Relaxed structures: I4/mcm CuAl2(110) on P-3m1 PtSe2(0001)

4 cells of CuAl2(110) on 7 of PtSe2(0001), with [1-11] along [5-4-10]; the film is strained by +3.0% and +0.9% in the plane and −1.5% along its normal. The learned potential PET-MAD placed the film on the substrate, for up to three pairs of terminations. DFT then relaxed up to 6 Å on each side of the interface, with the rest of the substrate held and the rest of the film rigid, and the same atoms of each slab alone.

The interface (48 Al, 24 Cu, 21 Pt and 42 Se atoms), relaxed in r2SCAN+rVV10:
135
Lattice="-1.8651 9.6915 0 -7.4606 -6.461 0 0 0 40.32" pbc="T T F"
Se -7.455 -2.155 7.189
Se -3.725 -2.155 7.189
Se -5.59 1.076 7.189
Se -1.86 1.076 7.189
Se -7.455 4.306 7.189
Se -3.725 4.306 7.189
Se -1.86 7.537 7.189
Pt -5.59 -3.232 8.493
Pt -7.455 -0.001 8.493
Pt -3.725 -0.001 8.493
Pt -9.32 3.23 8.493
Pt -5.59 3.23 8.493
Pt -1.86 3.229 8.493
Pt -3.725 6.46 8.493
Se -7.458 -4.309 9.78
Se -5.593 -1.078 9.78
Se -1.863 -1.078 9.78
Se -7.458 2.153 9.78
Se -3.728 2.153 9.78
Se -5.593 5.383 9.78
Se -1.863 5.383 9.78
Se -7.461 -2.154 12.48
Se -3.73 -2.154 12.48
Se -5.595 1.077 12.48
Se -1.865 1.077 12.48
Se -7.461 4.307 12.48
Se -3.73 4.307 12.48
Se -1.865 7.538 12.48
Pt -5.595 -3.231 13.782
Pt -7.461 0 13.782
Pt -3.73 0 13.782
Pt 0 0 13.782
Pt -5.595 3.231 13.782
Pt -1.865 3.231 13.782
Pt -3.73 6.461 13.782
Se -7.461 -4.307 15.085
Se -5.595 -1.077 15.085
Se -1.865 -1.077 15.085
Se -7.461 2.154 15.085
Se -3.73 2.154 15.085
Se -5.595 5.384 15.085
Se -1.865 5.384 15.085
Se -7.501 4.393 17.514
Se -3.713 -2.178 17.629
Se -5.562 1.04 17.626
Se -1.901 1.122 17.643
Se -1.952 7.563 17.603
Se -7.528 -2.1 17.656
Se -3.682 4.303 17.672
Pt -0.012 0.041 18.843
Pt -5.588 3.253 18.803
Pt -5.581 -3.227 18.879
Pt -7.487 0.016 18.893
Pt -3.709 -0.012 18.914
Pt -1.875 3.27 19.011
Pt -3.732 6.475 18.955
Se -7.433 2.191 20.089
Se -7.436 -4.283 20.198
Se -1.849 -0.963 20.345
Se -5.561 5.3 20.305
Se -5.496 -1.192 20.394
Se -1.901 5.492 20.409
Se -3.625 2.139 20.572
Al -4.819 3.596 22.25
Al -2.419 0.763 22.262
Al -3.704 -1.727 22.38
Al -7.487 2.751 22.501
Al -3.704 6.086 22.488
Al -7.219 -4.892 22.564
Al -6.619 -2.021 22.559
Al -8.293 -0.022 22.559
Al -2.687 8.63 23.937
Al -5.573 0.508 23.971
Al -1.763 3.841 23.962
Al -6.474 5.407 23.956
Cu -3.209 -0.246 24.367
Cu -1.363 1.396 24.437
Cu -5.936 2.945 24.416
Cu -4.11 4.578 24.439
Cu -6.927 -3.488 24.541
Cu -5.059 -1.877 24.5
Cu -7.853 1.396 24.542
Cu -2.276 6.228 24.555
Al -3.658 2.165 25.212
Al -7.396 -1.05 25.309
Al -8.316 3.786 25.297
Al -4.602 7.028 25.27
Al -5.455 -3.279 26.603
Al -4.61 -0.491 26.57
Al -1.788 -0.01 26.554
Al -6.397 1.583 26.6
Al -0.923 2.755 26.603
Al -5.538 4.348 26.566
Al -2.706 4.813 26.595
Al -1.863 7.642 26.617
Al -7.394 -1.066 27.922
Al -3.663 2.164 27.922
Al -8.326 3.78 27.922
Al -4.596 7.01 27.922
Cu -6.927 -3.487 28.649
Cu -5.062 -1.872 28.65
Cu -3.197 -0.257 28.649
Cu -7.86 1.358 28.649
Cu -1.332 1.358 28.65
Cu -5.995 2.973 28.65
Cu -4.129 4.589 28.649
Cu -2.264 6.204 28.65
Al -5.528 0.55 29.363
Al -1.798 3.78 29.363
Al -6.461 5.395 29.363
Al -2.731 8.626 29.363
Al -7.378 -4.858 30.701
Al -6.485 -2.118 30.7
Al -3.648 -1.628 30.701
Al -8.311 -0.013 30.701
Al -2.755 1.112 30.7
Al -7.418 2.727 30.7
Al -4.58 3.218 30.701
Al -3.688 5.958 30.7
Al -5.529 0.549 32.12
Al -1.799 3.779 32.12
Al -6.461 5.394 32.12
Al -2.731 8.625 32.12
Cu -6.926 -3.489 32.786
Cu -5.064 -1.874 32.785
Cu -3.196 -0.258 32.786
Cu -7.859 1.357 32.786
Cu -1.333 1.357 32.785
Cu -5.996 2.972 32.785
Cu -4.128 4.588 32.786
Cu -2.266 6.203 32.785
Al -7.395 -1.064 33.158
Al -3.665 2.166 33.158
Al -8.328 3.781 33.158
Al -4.597 7.012 33.158

The strained slab of I4/mcm CuAl2(110) alone (48 Al and 24 Cu atoms), relaxed in r2SCAN+rVV10:
72
Lattice="-1.8651 9.6915 0 -7.4606 -6.461 0 0 0 24" pbc="T T F"
Al -7.321 -4.831 6.634
Al -6.498 -2.104 6.634
Al -3.591 -1.6 6.634
Al -8.254 0.015 6.634
Al -2.768 1.127 6.634
Al -7.431 2.742 6.634
Al -4.523 3.245 6.634
Al -3.701 5.973 6.634
Al -5.511 0.571 8.015
Al -1.781 3.802 8.015
Al -6.443 5.417 8.015
Al -2.713 8.647 8.015
Cu -6.91 -3.467 8.738
Cu -5.044 -1.852 8.727
Cu -3.179 -0.237 8.738
Cu -7.842 1.379 8.738
Cu -1.314 1.379 8.727
Cu -5.977 2.994 8.727
Cu -4.112 4.609 8.738
Cu -2.247 6.224 8.727
Al -7.376 -1.044 9.41
Al -3.646 2.186 9.41
Al -8.309 3.801 9.41
Al -4.578 7.032 9.41
Al -5.472 -3.244 10.808
Al -4.615 -0.462 10.808
Al -1.742 -0.013 10.808
Al -6.405 1.602 10.808
Al -0.885 2.768 10.808
Al -5.548 4.384 10.808
Al -2.675 4.833 10.808
Al -1.817 7.614 10.808
Al -7.375 -1.047 12.132
Al -3.644 2.183 12.132
Al -8.307 3.799 12.132
Al -4.577 7.029 12.132
Cu -6.908 -3.468 12.86
Cu -5.043 -1.853 12.86
Cu -3.178 -0.238 12.86
Cu -7.841 1.377 12.86
Cu -1.313 1.377 12.86
Cu -5.976 2.992 12.86
Cu -4.11 4.608 12.86
Cu -2.245 6.223 12.86
Al -5.509 0.569 13.573
Al -1.779 3.799 13.573
Al -6.442 5.414 13.573
Al -2.712 8.645 13.573
Al -7.359 -4.839 14.912
Al -6.466 -2.099 14.911
Al -3.629 -1.609 14.912
Al -8.292 0.006 14.912
Al -2.736 1.131 14.911
Al -7.399 2.746 14.911
Al -4.561 3.237 14.912
Al -3.669 5.977 14.911
Al -5.51 0.568 16.33
Al -1.78 3.798 16.33
Al -6.442 5.413 16.33
Al -2.712 8.644 16.33
Cu -6.907 -3.47 16.996
Cu -5.045 -1.855 16.996
Cu -3.177 -0.239 16.996
Cu -7.84 1.376 16.996
Cu -1.314 1.376 16.996
Cu -5.977 2.991 16.996
Cu -4.109 4.607 16.996
Cu -2.247 6.222 16.996
Al -7.376 -1.045 17.368
Al -3.646 2.185 17.368
Al -8.309 3.8 17.368
Al -4.578 7.031 17.368

The interface (48 Al, 24 Cu, 21 Pt and 42 Se atoms), relaxed in r2SCAN+rVV10:
135
Lattice="-1.8651 9.6915 0 -7.4606 -6.461 0 0 0 40.32" pbc="T T F"
Se -7.455 -2.155 7.066
Se -3.725 -2.155 7.066
Se -5.59 1.076 7.066
Se -1.86 1.076 7.066
Se -7.455 4.306 7.066
Se -3.725 4.306 7.066
Se -1.86 7.537 7.066
Pt -5.59 -3.232 8.371
Pt -7.455 -0.001 8.371
Pt -3.725 -0.001 8.371
Pt -9.32 3.23 8.371
Pt -5.59 3.23 8.371
Pt -1.86 3.229 8.371
Pt -3.725 6.46 8.371
Se -7.458 -4.309 9.657
Se -5.593 -1.078 9.657
Se -1.863 -1.078 9.657
Se -7.458 2.153 9.657
Se -3.728 2.153 9.657
Se -5.593 5.383 9.657
Se -1.863 5.383 9.657
Se -7.461 -2.154 12.357
Se -3.73 -2.154 12.357
Se -5.595 1.077 12.357
Se -1.865 1.077 12.357
Se -7.461 4.307 12.357
Se -3.73 4.307 12.357
Se -1.865 7.538 12.357
Pt -5.595 -3.231 13.659
Pt -7.461 0 13.659
Pt -3.73 0 13.659
Pt 0 0 13.659
Pt -5.595 3.231 13.659
Pt -1.865 3.231 13.659
Pt -3.73 6.461 13.659
Se -7.461 -4.307 14.962
Se -5.595 -1.077 14.962
Se -1.865 -1.077 14.962
Se -7.461 2.154 14.962
Se -3.73 2.154 14.962
Se -5.595 5.384 14.962
Se -1.865 5.384 14.962
Se -3.739 -2.142 17.534
Se -5.6 1.066 17.533
Se -7.448 4.313 17.546
Se -1.916 7.541 17.55
Se -7.495 -2.165 17.557
Se -1.865 1.107 17.57
Se -3.73 4.318 17.573
Pt -5.598 -3.227 18.823
Pt -7.484 -0.017 18.825
Pt -3.742 -0.002 18.838
Pt -0.011 0.014 18.838
Pt -5.591 3.244 18.851
Pt -1.861 3.236 18.894
Pt -3.766 6.471 18.869
Se -7.47 2.175 20.117
Se -7.402 -4.313 20.226
Se -5.684 -1.124 20.181
Se -1.922 -1.061 20.203
Se -3.718 2.129 20.179
Se -5.607 5.403 20.209
Se -1.869 5.398 20.21
Al -6.87 -1.9 22.42
Al -3.192 1.306 22.515
Al -7.858 2.865 22.501
Al -4.185 6.067 22.475
Cu -2.696 -1.166 22.732
Cu -1.794 5.319 22.707
Cu -6.493 -4.372 22.76
Cu -4.597 -2.768 22.929
Cu -0.871 0.476 22.93
Cu -7.383 0.466 23.017
Cu -5.527 2.072 23.01
Cu -3.682 3.709 22.983
Al -5.013 -0.343 23.619
Al -1.318 2.929 23.631
Al -2.277 7.716 23.619
Al -6.042 4.488 23.666
Al -6.911 -5.704 24.983
Al -6.061 -3.018 24.96
Al -3.149 -2.526 24.966
Al -7.863 -0.954 24.983
Al -2.283 0.163 24.976
Al -7.005 1.899 25.042
Al -4.057 2.294 25.036
Al -3.201 5.1 24.985
Al -5.058 -0.341 26.343
Al -1.34 2.901 26.341
Al -2.271 7.734 26.344
Al -6.017 4.495 26.363
Cu -4.605 -2.763 27.043
Cu -6.475 -4.373 27.061
Cu -2.735 -1.157 27.059
Cu -7.395 0.459 27.058
Cu -0.877 0.469 27.068
Cu -5.531 2.075 27.069
Cu -3.675 3.705 27.064
Cu -1.806 5.316 27.063
Al -6.935 -1.957 27.79
Al -3.205 1.273 27.79
Al -7.868 2.889 27.79
Al -4.138 6.119 27.79
Al -5.031 -4.157 29.125
Al -4.18 -1.371 29.123
Al -1.301 -0.926 29.125
Al -5.963 0.689 29.125
Al -0.45 1.86 29.123
Al -5.112 3.475 29.123
Al -2.233 3.92 29.125
Al -1.382 6.705 29.123
Al -6.94 -1.955 30.51
Al -3.21 1.276 30.51
Al -7.873 2.891 30.51
Al -4.143 6.122 30.51
Cu -6.474 -4.378 31.196
Cu -4.609 -2.763 31.198
Cu -2.743 -1.147 31.196
Cu -7.406 0.468 31.196
Cu -0.879 0.468 31.198
Cu -5.542 2.083 31.198
Cu -3.676 3.699 31.196
Cu -1.812 5.313 31.198
Al -5.074 -0.341 31.935
Al -1.344 2.89 31.935
Al -6.006 4.505 31.935
Al -2.276 7.735 31.935
Al -6.91 -5.762 33.291
Al -6.038 -3.001 33.293
Al -3.18 -2.531 33.291
Al -7.842 -0.916 33.291
Al -2.308 0.229 33.293
Al -6.971 1.844 33.293
Al -4.112 2.314 33.291
Al -3.241 5.075 33.293

The strained slab of I4/mcm CuAl2(110) alone (48 Al and 24 Cu atoms), relaxed in r2SCAN+rVV10:
72
Lattice="-1.8651 9.6915 0 -7.4606 -6.461 0 0 0 24" pbc="T T F"
Al -6.936 -1.962 6.588
Al -3.205 1.269 6.588
Al -7.868 2.884 6.588
Al -4.138 6.115 6.588
Cu -6.469 -4.385 7.013
Cu -4.604 -2.769 7.007
Cu -2.739 -1.154 7.013
Cu -7.402 0.461 7.013
Cu -0.874 0.462 7.007
Cu -5.537 2.077 7.007
Cu -3.671 3.692 7.013
Cu -1.807 5.307 7.008
Al -5.07 -0.346 7.67
Al -1.34 2.884 7.67
Al -6.003 4.499 7.67
Al -2.273 7.73 7.67
Al -6.909 -5.753 9.089
Al -6.03 -3.016 9.089
Al -3.179 -2.522 9.089
Al -7.842 -0.908 9.09
Al -2.3 0.215 9.089
Al -6.963 1.83 9.089
Al -4.112 2.323 9.089
Al -3.233 5.061 9.089
Al -5.071 -0.346 10.43
Al -1.34 2.884 10.43
Al -6.003 4.5 10.43
Al -2.273 7.73 10.43
Cu -4.604 -2.769 11.147
Cu -0.874 0.461 11.147
Cu -5.537 2.077 11.147
Cu -1.807 5.307 11.147
Cu -6.47 -4.384 11.15
Cu -2.739 -1.153 11.15
Cu -7.402 0.461 11.15
Cu -3.672 3.692 11.15
Al -6.935 -1.962 11.863
Al -3.205 1.269 11.863
Al -7.868 2.884 11.863
Al -4.138 6.114 11.863
Al -5.031 -4.161 13.197
Al -4.18 -1.376 13.196
Al -1.301 -0.931 13.197
Al -5.963 0.684 13.197
Al -0.45 1.855 13.196
Al -5.112 3.47 13.196
Al -2.233 3.915 13.197
Al -1.382 6.701 13.196
Al -6.94 -1.959 14.582
Al -3.21 1.271 14.582
Al -7.873 2.886 14.582
Al -4.143 6.117 14.582
Cu -6.474 -4.382 15.268
Cu -4.609 -2.767 15.271
Cu -2.743 -1.152 15.268
Cu -7.406 0.463 15.268
Cu -0.879 0.463 15.271
Cu -5.542 2.078 15.271
Cu -3.676 3.694 15.268
Cu -1.812 5.309 15.271
Al -5.074 -0.345 16.008
Al -1.344 2.885 16.008
Al -6.006 4.5 16.008
Al -2.276 7.731 16.008
Al -6.91 -5.767 17.363
Al -6.038 -3.006 17.365
Al -3.18 -2.536 17.363
Al -7.842 -0.921 17.363
Al -2.308 0.225 17.365
Al -6.971 1.84 17.365
Al -4.112 2.31 17.363
Al -3.241 5.07 17.365
